Relaxed point defects in Na3Ag3As2 (R-3m)

Each is one defect in a periodic cell, named by the atoms that it adds and removes. Nearby atoms may have rearranged, and its site needn't be the most stable one. Unless it was free, the lattice is the bulk crystal's, which may come from another functional.

As in place of one Ag atom (Ag17As13Na18, charge +4), relaxed in r2SCAN:
48
Lattice="-2.8043 -8.0954 6.8101 -8.413 1.6191 6.8101 -8.413 -1.6191 -6.8101" pbc="T T T"
Na -8.435 -1.602 -6.558
Ag -9.806 -5.643 -3.407
Ag -8.385 -3.202 -3.381
Na -5.628 -3.157 -1.635
Na -11.061 -3.227 -1.5
As -14.068 -1.769 -1.464
As -11.242 -6.462 -1.446
As -8.359 -1.571 -1.401
Na -8.478 -4.896 -0.144
Na -11.155 0.021 0.148
Na -13.984 -4.943 0.256
As -8.395 -8.237 1.346
As -11.276 -3.298 1.408
Na -11.192 -6.485 1.534
As -5.581 -3.112 1.468
Na -8.577 -1.635 1.504
Na -2.686 -1.585 1.49
Na -14.002 -1.706 1.644
Ag -8.358 -6.498 3.282
Ag -9.823 -4.096 3.344
Ag -9.805 -8.89 3.381
Ag -12.632 -4.07 3.44
Ag -15.429 -4.012 3.449
Ag -7.014 -4.003 3.414
Ag -4.2 -4.018 3.434
Ag -11.248 -1.663 3.385
As -5.604 -1.616 3.398
Ag -12.617 0.767 3.369
Ag -9.828 0.775 3.406
Ag -7.025 0.77 3.375
Ag -4.208 0.761 3.413
Ag -12.615 -8.865 3.474
Ag -14.083 -6.46 3.537
Na -11.249 -6.48 5.268
Na -5.589 -6.503 5.324
Na -16.816 -6.345 5.253
As -8.394 -4.907 5.299
Na -8.536 -1.66 5.321
As -11.244 -0.048 5.363
As -14.046 -4.724 5.474
Na -8.455 -8.01 6.566
Na -11.192 -3.283 6.552
As -11.198 -6.502 8.253
As -5.635 -6.435 8.33
Na -8.432 -4.84 8.302
As -8.385 -1.58 8.261
Na -14.042 -5.005 8.378
Ag -11.22 -4.862 10.212

As in place of one Ag atom (Ag17As13Na18, charge +2), loosely relaxed in r2SCAN:
48
Lattice="-2.8043 -8.0954 6.8101 -8.413 1.6191 6.8101 -8.413 -1.6191 -6.8101" pbc="T T T"
Ag -8.425 -3.214 -3.357
Na -11.045 -3.255 -1.459
Na -5.638 -3.183 -1.512
As -11.245 -6.555 -1.405
As -8.415 -1.588 -1.391
Na -8.48 -4.968 0.041
Na -11.152 -9.514 0.226
Na -14.028 -4.954 0.189
As -8.443 -8.14 1.347
As -11.254 -3.302 1.436
Na -2.497 -1.525 1.372
Na -13.985 -1.675 1.5
Na -8.564 -1.663 1.528
Na -11.224 -6.422 1.582
As -5.769 -3.048 1.595
As -4.722 -1.604 3.188
Ag -8.424 -6.501 3.345
Ag -7.021 0.648 3.26
Ag -12.647 0.78 3.322
Ag -9.835 -8.905 3.381
Ag -9.866 -4.083 3.442
Ag -1.438 -4.054 3.408
Ag -11.256 -1.643 3.383
Ag -9.838 0.769 3.374
Ag -12.626 -8.834 3.469
Ag -14.06 -6.416 3.516
Ag -4.286 -4.166 3.505
Ag -15.446 -3.994 3.48
Ag -12.649 -4.041 3.455
Ag -7.09 -4.013 3.487
As -5.702 -0.483 5.109
Na -16.812 -6.39 5.234
Na -11.264 -6.484 5.252
Na -5.646 -6.523 5.325
Na -8.543 -1.641 5.335
As -11.305 -0.004 5.334
As -8.462 -4.947 5.391
As -14.049 -4.775 5.477
Na -8.534 -8.007 6.587
Na -11.243 -3.351 6.628
Na -13.939 -7.98 6.857
As -11.229 -6.471 8.213
As -5.566 -6.344 8.294
Na -8.463 -4.814 8.329
As -8.382 -1.578 8.278
Na -14.042 -4.945 8.41
Ag -7.068 -7.139 10.18
Ag -11.197 -4.922 10.231

As in place of one Ag atom (Ag17As13Na18, charge +1, atomic moments summing to 0.5 μB), loosely relaxed in r2SCAN:
48
Lattice="-2.8043 -8.0954 6.8101 -8.413 1.6191 6.8101 -8.413 -1.6191 -6.8101" pbc="T T T"
Ag -7.055 -0.811 -3.377
Ag -4.255 -0.818 -3.443
Ag -8.429 -3.215 -3.325
Na -11.194 -3.287 -1.554
Na -5.657 -3.181 -1.513
As -11.226 -6.485 -1.405
As -8.438 -1.608 -1.347
Na -8.508 -4.852 -0.001
Na -11.144 -9.316 0.099
Na -14.094 -4.95 0.117
Na -10.881 -0.126 0.201
As -8.489 -8.13 1.395
As -5.868 -3.643 1.433
As -11.19 -3.199 1.419
Na -2.365 -1.388 1.409
Na -14.007 -1.635 1.503
Na -11.254 -6.356 1.592
Na -8.316 -1.705 1.618
As -5.036 -1.593 2.434
Ag -7.028 0.667 3.293
Ag -8.506 -6.507 3.428
Ag -12.628 -4.007 3.395
Ag -9.837 -4.032 3.441
Ag -1.412 -4.035 3.397
Ag -11.229 -1.596 3.406
Ag -9.836 0.816 3.434
Ag -15.446 -8.832 3.521
Ag -12.64 -8.839 3.521
Ag -15.417 -3.983 3.482
Ag -4.244 -4.013 3.462
Ag -14.036 -6.417 3.558
Ag -7.033 -4.158 3.592
As -5.679 -0.894 4.768
Na -5.607 -6.476 5.326
Na -11.267 -6.427 5.297
Na -16.726 -6.344 5.286
As -13.989 -4.737 5.449
Na -8.598 -1.651 5.373
As -11.322 0.028 5.386
As -8.528 -4.908 5.464
Na -8.45 -7.915 6.658
Na -11.419 -3.288 6.835
As -11.25 -6.436 8.245
As -8.332 -1.557 8.278
As -5.584 -6.322 8.354
Na -14.1 -5.056 8.376
Na -8.468 -4.818 8.394
Ag -11.192 -4.872 10.256

Na in place of one As atom (Ag18As11Na19, charge +2), relaxed in r2SCAN:
48
Lattice="-2.8043 -8.0954 6.8101 -8.413 1.6191 6.8101 -8.413 -1.6191 -6.8101" pbc="T T T"
Ag -8.407 -3.153 -3.53
Ag -9.835 -5.639 -3.394
Ag -12.58 -0.825 -3.375
Ag -4.231 -0.82 -3.397
Na -11.477 -3.404 -1.562
As -14.056 -1.629 -1.451
Na -8.397 -1.619 -0.831
Na -8.298 -5.101 0.313
As -11.024 -3.136 1.326
As -5.784 -3.148 1.312
As -8.334 -8.042 1.393
Na -11.244 -6.458 1.426
Na -14.041 -1.667 1.487
Na -2.787 -1.642 1.5
Na -8.418 -1.609 2.115
Ag -4.25 -4.064 3.205
Ag -12.6 -4.033 3.23
Ag -12.532 -8.922 3.276
Ag -9.859 -8.924 3.284
Ag -13.997 -6.473 3.384
Ag -8.434 -6.501 3.44
Ag -7.017 -4.067 3.408
Ag -15.419 -4.028 3.408
Ag -9.805 -4.043 3.405
Ag -11.204 -1.613 3.399
Ag -5.626 -1.618 3.376
Na -16.84 -6.461 5.222
Na -5.611 -6.493 5.221
Na -11.234 -6.236 5.197
As -2.928 -4.932 5.234
Na -13.784 -1.74 5.213
As -13.973 -4.831 5.316
As -8.427 -4.875 5.396
Na -8.429 -1.586 5.359
As -11.227 0.017 5.372
Na -5.784 -3.341 6.754
Na -11.126 -3.24 6.813
Na -8.17 -7.924 7.025
Na -14.254 -7.954 7.077
As -11.204 -6.657 8.115
As -5.634 -6.45 8.234
Na -13.943 -4.838 8.287
As -8.403 -1.682 8.253
Na -8.446 -4.864 8.37
Ag -11.236 -4.873 10.016
Ag -12.63 -7.27 10.193
Ag -9.808 -7.266 10.196
Na -11.217 -6.448 13.514

Na in place of one As atom (Ag18As11Na19, charge -2), relaxed in r2SCAN:
48
Lattice="-2.8043 -8.0954 6.8101 -8.413 1.6191 6.8101 -8.413 -1.6191 -6.8101" pbc="T T T"
Ag -9.83 -5.625 -3.405
Ag -12.519 -0.859 -3.369
Ag -7.032 -0.853 -3.225
Ag -8.434 -3.261 -2.975
Ag -9.804 -0.849 -3.04
Na -11.312 -3.351 -1.571
Na -5.512 -3.327 -1.61
As -14.065 -1.588 -1.399
Na -8.35 -1.552 -0.693
Na -8.418 -5.115 -0.204
As -8.347 -8.017 1.287
As -11.098 -3.162 1.349
As -5.756 -3.096 1.355
Na -11.229 -6.679 1.531
Na -14.263 -1.502 1.6
Na -2.574 -1.519 1.685
Na -8.447 -1.629 2.169
Ag -4.242 -4.078 3.195
Ag -12.664 -4.04 3.216
Ag -13.967 -6.523 3.296
Ag -8.467 -6.501 3.36
Ag -9.861 -4.061 3.403
Ag -15.455 -4.022 3.35
Ag -7.036 -4.048 3.405
Ag -11.264 -1.609 3.382
Ag -5.587 -1.625 3.46
Na -16.879 -6.486 5.164
Na -5.67 -6.462 5.184
Na -11.254 -6.371 5.19
As -2.967 -5.007 5.232
As -14.033 -4.902 5.257
Na -8.348 -1.577 5.346
As -8.452 -4.868 5.365
As -11.251 -0.004 5.367
Na -14.315 -8.046 6.609
Na -2.936 -8.078 6.654
Na -8.067 -8.017 6.95
Na -10.958 -3.086 6.859
Na -5.787 -3.322 6.974
As -11.154 -6.702 8.139
As -5.555 -6.522 8.116
Na -14.04 -4.927 8.224
As -8.422 -1.591 8.161
Na -8.375 -4.886 8.333
Ag -11.21 -4.86 9.954
Ag -15.465 -7.283 10.158
Ag -12.615 -7.269 10.231
Ag -9.778 -7.269 10.224

Na in place of one As atom (Ag18As11Na19, charge +1, atomic moments summing to 0.3 μB), relaxed in r2SCAN:
48
Lattice="-2.8043 -8.0954 6.8101 -8.413 1.6191 6.8101 -8.413 -1.6191 -6.8101" pbc="T T T"
Ag -8.336 -3.177 -3.506
Ag -7.032 -0.859 -3.498
Ag -9.833 -5.628 -3.381
Ag -12.558 -0.828 -3.374
As -11.336 -6.533 -1.552
Na -11.461 -3.387 -1.569
Na -5.44 -3.348 -1.621
As -14.028 -1.618 -1.43
Na -8.419 -1.622 -0.882
Na -8.295 -5.075 0.304
As -11.013 -3.148 1.32
As -5.78 -3.146 1.336
As -8.332 -8.004 1.387
Na -11.247 -6.497 1.468
Na -14.062 -1.642 1.509
Na -2.753 -1.627 1.513
Na -8.408 -1.597 2.098
Ag -4.252 -4.068 3.221
Ag -12.61 -4.037 3.206
Ag -12.545 -8.9 3.373
Ag -14.003 -6.482 3.357
Ag -7.025 -4.062 3.426
Ag -15.42 -4.037 3.351
Ag -9.818 -4.043 3.412
Ag -11.215 -1.61 3.377
Ag -5.626 -1.615 3.399
Ag -8.451 -6.501 3.45
Na -5.62 -6.486 5.213
Na -16.822 -6.439 5.222
Na -11.282 -6.301 5.201
As -13.989 -4.825 5.285
Na -8.424 -1.572 5.348
As -8.451 -4.87 5.402
As -11.236 0.007 5.362
Na -2.843 -8.059 6.737
Na -5.798 -3.38 6.794
Na -11.095 -3.21 6.778
Na -14.256 -7.975 6.956
Na -8.155 -7.923 7.033
As -11.177 -6.643 8.148
As -5.614 -6.485 8.189
As -8.471 -1.698 8.212
Na -13.938 -4.863 8.274
Na -8.429 -4.86 8.369
Ag -11.222 -4.867 10.048
Ag -15.436 -7.289 10.197
Ag -12.615 -7.273 10.211
Ag -9.792 -7.254 10.233

Na in place of one As atom (Ag18As11Na19, charge -1, atomic moments summing to 0.4 μB), relaxed in r2SCAN:
48
Lattice="-2.8043 -8.0954 6.8101 -8.413 1.6191 6.8101 -8.413 -1.6191 -6.8101" pbc="T T T"
Ag -9.845 -5.616 -3.38
Ag -12.53 -0.858 -3.377
Ag -7.037 -0.879 -3.424
Ag -8.372 -3.236 -3.144
Ag -9.777 -0.808 -3.14
Na -5.509 -3.358 -1.631
Na -11.329 -3.334 -1.572
As -14.027 -1.62 -1.411
Na -8.305 -1.546 -0.772
Na -8.359 -5.12 -0.107
Na -14.131 -4.952 0.164
As -8.338 -7.998 1.34
As -5.784 -3.13 1.343
As -11.099 -3.183 1.35
Na -11.23 -6.607 1.521
Na -14.197 -1.56 1.565
Na -2.623 -1.539 1.623
Na -8.457 -1.631 2.143
Ag -12.666 -4.051 3.226
Ag -4.259 -4.084 3.204
Ag -14.003 -6.517 3.323
Ag -15.459 -4.049 3.339
Ag -8.473 -6.501 3.412
Ag -9.866 -4.061 3.418
Ag -7.049 -4.053 3.416
Ag -11.27 -1.619 3.378
Ag -5.606 -1.628 3.423
Ag -9.809 0.808 3.429
Na -16.876 -6.497 5.179
Na -5.67 -6.449 5.208
Na -11.298 -6.334 5.21
As -2.956 -4.961 5.251
As -14.056 -4.887 5.275
As -8.467 -4.866 5.388
Na -8.36 -1.593 5.363
As -11.257 -0.012 5.371
Na -2.939 -8.065 6.662
Na -14.282 -8.022 6.652
Na -11.007 -3.1 6.844
Na -8.062 -8.001 7.036
As -5.558 -6.526 8.146
As -11.164 -6.685 8.161
As -8.478 -1.616 8.197
Na -14 -4.907 8.252
Na -8.389 -4.869 8.336
Ag -11.21 -4.872 10.011
Ag -15.451 -7.285 10.177
Ag -9.783 -7.276 10.243

Ag in place of one As atom (Ag19As11Na18, charge +2), relaxed in r2SCAN:
48
Lattice="-2.8043 -8.0954 6.8101 -8.413 1.6191 6.8101 -8.413 -1.6191 -6.8101" pbc="T T T"
Ag -8.402 -3.178 -3.46
Ag -9.838 -5.636 -3.391
Ag -12.591 -0.837 -3.369
Ag -9.746 -0.817 -3.436
Ag -4.22 -0.821 -3.392
Na -5.458 -3.312 -1.574
As -11.317 -6.536 -1.538
Na -11.369 -3.336 -1.535
As -14.066 -1.637 -1.446
Ag -8.329 -1.599 -1.179
Na -8.32 -4.972 0.243
As -5.755 -3.173 1.332
As -8.351 -8.053 1.414
Na -11.235 -6.449 1.446
As -11.078 -3.169 1.371
Na -14.006 -1.651 1.491
Na -2.823 -1.65 1.499
Na -8.422 -1.612 1.848
Ag -9.833 -8.91 3.313
Ag -4.251 -4.062 3.262
Ag -12.607 -4.041 3.303
Ag -14.007 -6.479 3.412
Ag -8.425 -6.49 3.441
Ag -7.026 -4.058 3.405
Ag -15.422 -4.036 3.412
Ag -9.809 -4.046 3.426
Ag -11.202 -1.618 3.417
Ag -5.638 -1.623 3.38
Na -16.834 -6.473 5.248
Na -5.618 -6.496 5.248
Na -11.234 -6.318 5.228
Na -8.432 -1.596 5.313
As -8.409 -4.872 5.411
As -14.01 -4.842 5.352
As -11.224 0.014 5.382
Na -5.703 -3.282 6.702
Na -11.205 -3.253 6.758
Na -14.12 -8.004 7.036
Na -8.314 -8.017 6.972
As -11.217 -6.609 8.139
As -5.587 -6.487 8.278
Na -13.965 -4.84 8.318
As -8.399 -1.624 8.273
Na -8.442 -4.863 8.369
Ag -11.235 -4.867 10.064
Ag -12.626 -7.277 10.201
Ag -9.815 -7.275 10.192
Na -11.225 -6.478 13.518

Ag in place of one As atom (Ag19As11Na18, charge -2), relaxed in r2SCAN:
48
Lattice="-2.8043 -8.0954 6.8101 -8.413 1.6191 6.8101 -8.413 -1.6191 -6.8101" pbc="T T T"
Ag -8.266 -3.194 -3.703
Ag -12.528 -0.89 -3.264
Ag -4.222 -0.801 -3.348
Ag -9.818 -5.581 -3.219
Na -5.677 -3.25 -1.609
Na -11.199 -3.248 -1.451
Ag -8.439 -1.66 -1.456
As -11.289 -6.486 -1.337
As -14.014 -1.706 -1.342
Na -8.242 -4.806 -0.042
Na -0.204 -0.031 0.139
Na -5.536 0.012 0.154
As -8.06 -7.842 1.404
As -5.62 -3.248 1.438
As -11.161 -3.197 1.468
Na -8.472 -1.624 1.529
Na -11.158 -6.441 1.574
Na -2.834 -1.665 1.594
Na -13.964 -1.571 1.569
Ag -9.832 -8.915 3.025
Ag -12.523 -8.833 3.13
Ag -14.061 -6.522 3.31
Ag -15.468 -4.073 3.311
Ag -12.666 -4.052 3.35
Ag -7.043 -4.06 3.439
Ag -4.228 -4.075 3.441
Ag -5.636 -1.645 3.434
Ag -8.443 -6.485 3.505
Ag -9.848 -4.031 3.486
Ag -11.247 -1.613 3.465
Ag -9.807 0.809 3.516
Ag -6.99 0.796 3.517
Na -11.281 -6.552 5.243
Na -5.658 -6.494 5.249
Na -16.853 -6.501 5.326
As -14.073 -4.914 5.291
Na -8.412 -1.577 5.277
As -8.466 -4.845 5.448
As -11.271 -0.018 5.452
Na -13.976 -8.055 6.662
Na -11.084 -3.188 6.701
Na -5.782 -3.342 6.894
As -5.901 -6.548 8.131
As -8.649 -1.871 8.172
As -11.19 -6.527 8.319
Na -13.87 -4.825 8.292
Na -8.5 -4.932 8.404
Ag -11.189 -4.862 10.303

Ag in place of one As atom (Ag19As11Na18, charge -4), relaxed in r2SCAN:
48
Lattice="-2.8043 -8.0954 6.8101 -8.413 1.6191 6.8101 -8.413 -1.6191 -6.8101" pbc="T T T"
Na -8.568 -1.597 -6.636
Ag -8.418 -3.237 -3.519
Ag -9.811 -0.856 -3.491
Ag -12.549 -0.859 -3.297
Ag -4.24 -0.805 -3.35
Ag -9.797 -5.635 -3.235
Na -5.71 -3.218 -1.571
Na -11.136 -3.218 -1.531
Ag -8.327 -1.605 -1.362
As -11.278 -6.542 -1.286
As -14.082 -1.629 -1.34
Na -8.401 -4.827 -0.126
Na -5.595 -0.074 -0.088
As -8.101 -7.937 1.328
As -11.219 -3.178 1.418
As -5.488 -3.211 1.469
Na -8.418 -1.578 1.53
Na -11.278 -6.57 1.629
Na -14.128 -1.575 1.596
Na -2.744 -1.589 1.642
Ag -9.845 -8.912 3.16
Ag -12.66 -4.039 3.349
Ag -14.01 -6.525 3.366
Ag -8.414 -6.472 3.39
Ag -15.453 -4.044 3.37
Ag -9.837 -4.031 3.372
Ag -7.016 -4.041 3.36
Ag -11.246 -1.609 3.436
Ag -4.193 -4.052 3.514
Ag -5.591 -1.63 3.486
Ag -9.814 0.826 3.521
Ag -6.997 0.811 3.485
Na -5.662 -6.482 5.24
Na -11.216 -6.591 5.268
Na -16.823 -6.491 5.274
As -14.027 -4.888 5.324
As -8.446 -4.801 5.345
Na -8.385 -1.579 5.267
As -11.258 -0.038 5.45
Na -13.996 -8.14 6.601
Na -11.049 -3.162 6.785
Na -5.852 -3.386 6.935
As -5.84 -6.415 8.09
As -8.532 -1.926 8.127
As -11.205 -6.486 8.318
Na -8.469 -4.96 8.347
Na -13.935 -4.851 8.305
Ag -11.204 -4.849 10.307

Ag in place of one As atom (Ag19As11Na18, charge +1, atomic moments summing to 0.4 μB), relaxed in r2SCAN:
48
Lattice="-2.8043 -8.0954 6.8101 -8.413 1.6191 6.8101 -8.413 -1.6191 -6.8101" pbc="T T T"
Ag -8.321 -3.208 -3.481
Ag -7.002 -0.867 -3.502
Ag -9.841 -5.611 -3.367
Ag -12.587 -0.84 -3.377
Ag -9.765 -0.818 -3.407
Na -5.529 -3.294 -1.597
As -11.322 -6.489 -1.499
Na -11.329 -3.276 -1.533
As -14.045 -1.637 -1.426
Ag -8.404 -1.585 -1.223
Na -8.312 -4.951 0.222
As -8.349 -8 1.405
As -11.092 -3.192 1.386
As -5.746 -3.173 1.35
Na -11.233 -6.465 1.479
Na -14.008 -1.633 1.512
Na -2.788 -1.635 1.516
Na -8.441 -1.59 1.796
Ag -12.614 -4.053 3.31
Ag -4.256 -4.056 3.283
Ag -14.014 -6.495 3.401
Ag -15.426 -4.059 3.355
Ag -7.037 -4.06 3.409
Ag -9.824 -4.05 3.445
Ag -11.213 -1.618 3.403
Ag -5.65 -1.621 3.397
Ag -8.448 -6.497 3.458
Na -5.627 -6.502 5.247
Na -16.818 -6.462 5.256
Na -11.268 -6.398 5.261
As -14.03 -4.84 5.331
Na -8.433 -1.598 5.295
As -8.416 -4.876 5.419
As -11.239 0.004 5.376
Na -5.702 -3.283 6.719
Na -11.168 -3.234 6.749
Na -14.039 -8.046 6.9
Na -8.316 -8.024 6.972
As -11.187 -6.557 8.195
As -5.574 -6.503 8.247
As -8.47 -1.677 8.221
Na -13.96 -4.865 8.308
Na -8.435 -4.858 8.372
Ag -11.221 -4.846 10.127
Ag -15.422 -7.284 10.199
Ag -12.614 -7.276 10.22
Ag -9.808 -7.261 10.235
Na -11.234 -6.485 13.54

Ag in place of one As atom (Ag19As11Na18, charge -1, atomic moments summing to 0.4 μB), relaxed in r2SCAN:
48
Lattice="-2.8043 -8.0954 6.8101 -8.413 1.6191 6.8101 -8.413 -1.6191 -6.8101" pbc="T T T"
Ag -8.276 -3.208 -3.715
Ag -9.832 -5.598 -3.262
Ag -12.556 -0.869 -3.331
Na -5.65 -3.257 -1.608
Na -11.255 -3.254 -1.471
As -11.294 -6.464 -1.371
As -14.006 -1.68 -1.374
Ag -8.424 -1.635 -1.416
Na -8.254 -4.878 0.097
Na -0.174 -0.014 0.074
Na -5.512 0.018 0.163
As -8.176 -7.855 1.403
As -11.137 -3.203 1.449
As -5.658 -3.232 1.422
Na -13.959 -1.593 1.538
Na -11.188 -6.445 1.559
Na -2.828 -1.685 1.575
Na -8.465 -1.598 1.599
Ag -9.81 -8.97 3.089
Ag -12.544 -8.885 3.215
Ag -15.457 -4.087 3.315
Ag -12.653 -4.054 3.337
Ag -7.01 -8.885 3.421
Ag -14.034 -6.521 3.379
Ag -7.048 -4.064 3.438
Ag -4.243 -4.069 3.406
Ag -11.245 -1.613 3.443
Ag -5.645 -1.635 3.418
Ag -8.467 -6.493 3.51
Ag -9.846 -4.036 3.488
Ag -9.806 0.804 3.51
Ag -6.996 0.812 3.504
Na -5.662 -6.486 5.246
Na -16.847 -6.489 5.313
Na -11.274 -6.504 5.288
As -14.062 -4.864 5.314
Na -8.405 -1.587 5.279
As -11.29 -0.016 5.433
As -8.456 -4.859 5.451
Na -13.978 -8.061 6.686
Na -11.111 -3.197 6.687
Na -5.761 -3.347 6.867
As -5.746 -6.491 8.162
As -8.615 -1.876 8.172
As -11.2 -6.528 8.309
Na -13.899 -4.846 8.304
Na -8.492 -4.921 8.403
Ag -11.21 -4.858 10.282

Ag in place of one As atom (Ag19As11Na18, charge -3, atomic moments summing to 0.4 μB), relaxed in r2SCAN:
48
Lattice="-2.8043 -8.0954 6.8101 -8.413 1.6191 6.8101 -8.413 -1.6191 -6.8101" pbc="T T T"
Ag -8.354 -3.215 -3.613
Ag -12.535 -0.88 -3.271
Ag -4.225 -0.797 -3.348
Ag -9.811 -5.604 -3.221
Na -5.698 -3.203 -1.606
Na -11.13 -3.223 -1.492
Ag -8.374 -1.624 -1.42
As -11.298 -6.515 -1.315
As -14.04 -1.682 -1.337
Na -8.273 -4.819 -0.093
Na -5.572 -0.024 0.077
Na -0.227 -0.01 0.168
As -8.067 -7.87 1.37
As -11.18 -3.185 1.449
As -5.576 -3.24 1.448
Na -8.439 -1.602 1.527
Na -11.201 -6.485 1.596
Na -14.047 -1.57 1.58
Na -2.791 -1.65 1.636
Ag -9.837 -8.916 3.075
Ag -12.572 -8.892 3.214
Ag -14.041 -6.522 3.322
Ag -15.463 -4.059 3.336
Ag -12.665 -4.043 3.348
Ag -7.035 -4.051 3.412
Ag -9.848 -4.029 3.446
Ag -8.431 -6.476 3.457
Ag -4.218 -4.073 3.465
Ag -11.247 -1.608 3.451
Ag -5.614 -1.643 3.456
Ag -9.804 0.813 3.529
Ag -6.988 0.799 3.507
Na -5.663 -6.486 5.244
Na -11.232 -6.587 5.251
Na -16.853 -6.504 5.312
As -14.054 -4.912 5.3
Na -8.399 -1.578 5.27
As -8.463 -4.828 5.408
As -11.266 -0.03 5.457
Na -13.969 -8.091 6.631
Na -11.079 -3.187 6.7
Na -5.815 -3.353 6.905
As -5.886 -6.498 8.111
As -8.597 -1.891 8.147
As -11.196 -6.511 8.325
Na -13.887 -4.834 8.291
Na -8.495 -4.935 8.382
Ag -11.194 -4.857 10.305

One interstitial Na atom (Ag48As32Na49, charge +1), relaxed in r2SCAN:
129
Lattice="11.2174 -6.4764 -6.8101 0 12.9527 -6.8101 11.2174 6.4764 6.8101" pbc="T T T"
Na 11.163 6.46 -13.508
Ag 12.622 7.289 -10.259
Ag 12.62 2.431 -10.175
Ag 11.233 4.859 -10.214
Ag 7.006 7.289 -10.211
Ag 9.823 7.297 -10.208
Ag 8.41 9.714 -10.182
Na 8.425 4.872 -8.467
Na 5.593 9.697 -8.362
Na 11.203 0.005 -8.343
Na 13.998 4.877 -8.317
Na 11.221 9.694 -8.324
Na 16.764 9.69 -8.297
As 14.005 11.346 -8.251
As 11.214 -3.21 -8.22
As 8.41 1.612 -8.25
As 14.031 1.64 -8.199
As 5.583 6.497 -8.246
As 11.248 6.506 -8.247
As 16.787 6.461 -8.222
As 2.83 11.337 -8.247
As 8.408 11.351 -8.21
As 19.635 11.367 -7.974
Na 11.168 3.233 -6.895
Na 8.391 8.077 -6.867
Na 8.427 -1.612 -6.803
Na 13.879 -1.616 -6.805
Na 16.753 3.348 -6.833
Na 14.035 8.102 -6.801
Na 5.527 12.812 -6.808
Na 11.296 12.834 -6.798
Na 19.64 8.118 -6.742
Na 16.878 12.95 -6.719
As 8.409 4.821 -5.643
As 11.215 -0.023 -5.398
As 14.038 4.837 -5.369
As 5.574 9.726 -5.409
As 11.258 9.731 -5.394
As 16.797 9.682 -5.374
Na 11.209 -3.249 -5.283
Na 8.406 1.547 -5.321
Na 14.012 1.626 -5.275
Na 5.532 6.499 -5.315
Na 11.282 6.492 -5.327
Na 16.823 6.467 -5.283
Na 2.786 11.328 -5.293
Na 14.045 11.319 -5.304
Na 8.425 11.355 -5.28
Na 19.621 11.318 -5.148
Ag 8.405 6.514 -3.758
Ag 6.971 4.02 -3.72
Ag 9.84 4.023 -3.715
Ag 6.999 8.9 -3.462
Ag 9.822 8.892 -3.46
Ag 14.017 -3.237 -3.432
Ag 7.012 -0.818 -3.401
Ag 9.82 -0.823 -3.397
Ag 12.627 -0.803 -3.426
Ag 15.436 -0.824 -3.415
Ag 5.613 1.611 -3.417
Ag 11.196 1.614 -3.41
Ag 16.848 1.619 -3.392
Ag 1.4 4.05 -3.388
Ag 15.417 4.039 -3.382
Ag 4.206 4.059 -3.406
Ag 12.607 4.056 -3.393
Ag 18.224 4.057 -3.411
Ag 2.792 6.48 -3.38
Ag 14.024 6.471 -3.38
Ag 19.632 6.474 -3.436
Ag 4.196 8.916 -3.402
Ag 12.624 8.905 -3.391
Ag 15.42 8.896 -3.367
Ag 18.219 8.89 -3.41
Ag 21.037 8.898 -3.408
Ag 5.601 11.337 -3.417
Ag 11.227 11.328 -3.389
Ag 16.811 11.328 -3.406
Ag 12.631 13.749 -3.407
Ag 4.203 13.76 -3.418
Ag 15.424 13.758 -3.442
Ag 7.005 13.771 -3.348
Ag 9.828 13.765 -3.346
Ag 18.202 -0.789 -3.089
Ag 8.422 16.149 -3.049
As 8.403 7.959 -1.554
Na 2.786 1.607 -1.526
Na 14.043 1.613 -1.525
Na 19.642 1.687 -1.489
As 5.747 3.323 -1.512
As 11.051 3.326 -1.504
Na 5.518 6.547 -1.462
Na 11.3 6.53 -1.479
Na 16.834 6.484 -1.524
Na 8.419 11.317 -1.532
Na 14.044 11.332 -1.521
Na 11.29 16.168 -1.495
Na 8.396 1.531 -1.443
As 16.829 3.262 -1.411
Na 8.387 4.903 -1.354
As 14.009 8.104 -1.39
As 11.255 12.942 -1.397
Na 16.892 9.722 -0.08
Na 14.146 4.865 0.004
Na 11.303 9.856 -0.002
Na 14.008 14.563 -0.009
As 2.818 1.605 1.389
As 14.013 1.595 1.391
As 19.635 1.623 1.442
Na 8.439 4.812 1.363
As 16.832 6.448 1.41
Na 8.43 8.184 1.445
As 8.418 11.314 1.401
As 13.997 11.327 1.434
As 11.245 16.167 1.438
Na 5.524 3.185 1.477
Na 11.304 3.167 1.467
Na 16.847 3.229 1.524
As 5.776 6.386 1.509
As 11.077 6.389 1.514
Na 14.038 8.107 1.528
As 8.423 1.752 1.557
Na 11.228 12.967 1.553
Ag 14.034 3.232 3.378
Ag 12.622 5.653 3.404
Ag 15.428 5.66 3.385
Ag 11.212 8.099 3.421
Ag 9.816 10.531 3.402
Ag 9.857 5.691 3.726
